Computed properties of ScSb2S4I (P4/mmm)

The formula and the starting structure were drawn at random, so another structure may well be more stable.

VASP relaxed the cell in r2SCAN, with PBE PAW potentials (S, Sc_sv, Sb, I), a 450 eV cutoff, Gaussian smearing of 0.1 eV. A copy was also relaxed with PBEsol (GPAW) and the machine-learned potential PET-MAD-S 1.6.

Computing times, on virtual CPUs of a shared Intel Xeon server
Method | k-points | One run
r2SCAN (VASP) | 8×8×3 | not given
r2SCAN (GPAW) | 8×8×3 | 3.4 min on 8 CPUs
PBEsol (GPAW) | 8×8×3 | 3.3 min on 2 CPUs
r2SCAN+rVV10 (VASP) | 8×8×3 | not given
PET-MAD-S 1.6 | n/a | under 1 s on 1 CPU
One run is the wall time to compute the 8-atom cell from scratch, at fixed geometry with those k-points, plus any analysis of its bands, orbitals and charges, which differs between methods.

A machine-learned potential finds that this structure, once disturbed, distorts and gains at least 111 meV per atom. The formation energy's elemental references include the I2 molecule and the S8 molecule. The density of states is a broadened average over interpolated bands, and can be 20% or more from the value at the Fermi level itself.

data_ScSb2S4I
_symmetry_space_group_name_H-M 'P4/mmm'
_symmetry_Int_Tables_number 123
_cell_length_a 4.644
_cell_length_b 4.644
_cell_length_c 11.74
_cell_angle_alpha 90
_cell_angle_beta 90
_cell_angle_gamma 90
loop_
_atom_site_label
_atom_site_fract_x
_atom_site_fract_y
_atom_site_fract_z
S1 0 0.5 0.3681
Sc1 0.5 0.5 0.5
Sb1 0 0 0.2666
I1 0 0 0

Formation energy (eV/atom): r2SCAN gives −0.684, PBEsol gives −0.651, PET-MAD-S 1.6 gives −0.722
Volume per atom (Å³): r2SCAN gives 31.66, PBEsol gives 30.69, PET-MAD-S 1.6 gives 31.47
Density of states at E_F (states/eV per atom): r2SCAN gives 0.21, PBEsol gives 0.22

It has no band gap in r2SCAN.

At 0 K, PET-MAD-S 1.6 finds it unstable, with imaginary vibration in a supercell of 32 atoms (down to 40i cm⁻¹).